Relaxed structures from a DFT study of the aqueous cleavage of the Si-O bond of Si(CH2NH2)(OH)2-OSiH3 (a cluster model of a low-k film or a silane's monolayer) by HF with H3O⁺; 3 further explicit waters, its parts already together

They can include metastable forms and fragments. Learned potentials proposed many of the starting structures.

The reactants' complex (1 C, 1 F, 19 H, 1 N, 7 O and 2 Si atoms, charge +1, singlet), relaxed in B3LYP-D4 in a continuum of water:
31
pbc="F F F"
N 0.634 1.119 -1.968
C 0.214 2.008 -0.844
Si -0.53 1.154 0.664
O 0.592 0.613 1.714
O -1.511 -0.073 0.194
O -1.366 2.311 1.443
Si -1.645 3.119 2.853
F -1.518 -0.525 -2.358
O -0.798 -2.714 0.591
O 2.138 -1.245 -1.335
O 1.696 -1.811 1.275
O -0.117 -2.433 -1.93
H 1.345 0.411 -1.691
H -0.18 0.577 -2.336
H 1.088 2.596 -0.527
H -0.525 2.716 -1.247
H 1.04 -0.262 1.582
H 0.876 -2.35 1.187
H -2.736 4.09 2.607
H -2.05 2.166 3.914
H -0.418 3.836 3.274
H -0.761 -1.609 -2.18
H -1.21 -1.82 0.641
H 1.029 1.665 -2.742
H -1.441 -3.344 0.952
H 2.985 -1.519 -1.719
H 2.176 -1.467 -0.371
H -1.654 -0.222 -0.783
H 2.248 -2.244 1.943
H -0.404 -2.708 -1.002
H 0.805 -2.034 -1.801

The products' complex (1 C, 1 F, 19 H, 1 N, 7 O and 2 Si atoms, charge +1, singlet), relaxed in B3LYP-D4 in a continuum of water:
31
pbc="F F F"
N 0.559 1.043 2.247
C 1.298 -0.25 2.307
Si 0.879 -1.478 0.957
O 1.649 -1.101 -0.411
O -0.727 -1.671 0.793
O 0.37 2.074 -0.311
Si 1.425 2.192 -1.578
F 1.475 -2.869 1.53
O 0.657 -1.618 -2.863
O -2.132 1.29 -0.564
O -2.206 0.313 2.085
O -1.759 -1.276 -1.615
H 0.639 1.511 1.312
H 0.901 1.696 2.962
H 2.375 -0.031 2.261
H 1.101 -0.707 3.288
H 1.304 -1.324 -1.314
H -1.158 -1.586 -0.108
H 1.104 1.205 -2.637
H 1.371 3.552 -2.176
H 2.786 1.957 -1.046
H -0.461 0.906 2.407
H 0.871 -2.475 -3.267
H -2.908 0.164 2.737
H -2.073 0.424 -1.025
H -0.589 1.809 -0.468
H -2.316 1.048 0.37
H 0.935 -0.948 -3.508
H -1.915 -0.574 1.783
H -0.984 -1.425 -2.208
H -2.47 -1.85 -1.941

An intermediate (1 C, 1 F, 19 H, 1 N, 7 O and 2 Si atoms, charge +1, singlet), relaxed in B3LYP-D4 in a continuum of water:
31
pbc="F F F"
N -1.271 -1.334 1.209
C -0.871 -1.177 -0.222
Si 0.989 -0.876 -0.494
O 0.597 0.264 -1.812
O 1.828 0.324 0.349
O 1.848 -1.841 -1.546
Si 2.681 -3.254 -1.401
F 1.325 -2.002 0.831
O 0.611 2.655 0.926
O -1.549 1.354 2.037
O -2.947 1.725 -0.307
O -0.643 2.339 -1.352
H -2.201 -1.757 1.305
H -1.309 -0.401 1.678
H -1.499 -0.388 -0.649
H -1.125 -2.114 -0.742
H 1.328 0.445 -2.422
H -2.609 1.617 0.615
H 3.222 -3.573 -2.745
H 3.814 -3.128 -0.451
H 1.798 -4.365 -0.967
H 1.187 3.379 1.212
H -0.765 1.908 1.812
H -0.599 -1.927 1.711
H 1.19 1.865 0.76
H -3.57 2.468 -0.271
H -1.826 1.62 2.926
H 2.237 -0.006 1.163
H -1.582 2.107 -1.037
H -0.172 2.66 -0.523
H -0.118 1.413 -1.594

An intermediate (1 C, 1 F, 19 H, 1 N, 7 O and 2 Si atoms, charge +1, singlet), relaxed in B3LYP-D4 in a continuum of water:
31
pbc="F F F"
N -0.288 -1.691 1.597
C -1.378 -0.676 1.568
Si -1.108 0.987 0.701
O -0.997 1.02 -0.948
O -0.746 2.329 1.611
O 0.881 0.75 0.809
Si 1.94 1.782 1.631
F -2.772 1.272 0.693
O 1.966 -0.71 -0.934
O -0.003 -2.583 -1.053
O 1.226 1.381 -2.555
O -1.948 -1.186 -2.304
H -0.529 -2.475 2.216
H 0.599 -1.299 1.935
H -2.251 -1.163 1.113
H -1.648 -0.451 2.611
H -0.141 1.157 -1.412
H -1.502 2.862 1.898
H 3.278 1.184 1.401
H 1.917 3.146 1.068
H 1.635 1.774 3.074
H -0.121 -2.094 0.644
H 1.837 -0.102 -1.695
H 1.335 0.119 0.107
H 1.331 -1.454 -1.079
H -0.762 -2.188 -1.559
H 0.069 -3.509 -1.33
H 1.761 2.184 -2.444
H 0.987 1.362 -3.495
H -1.716 -0.343 -1.845
H -2.854 -1.385 -2.024
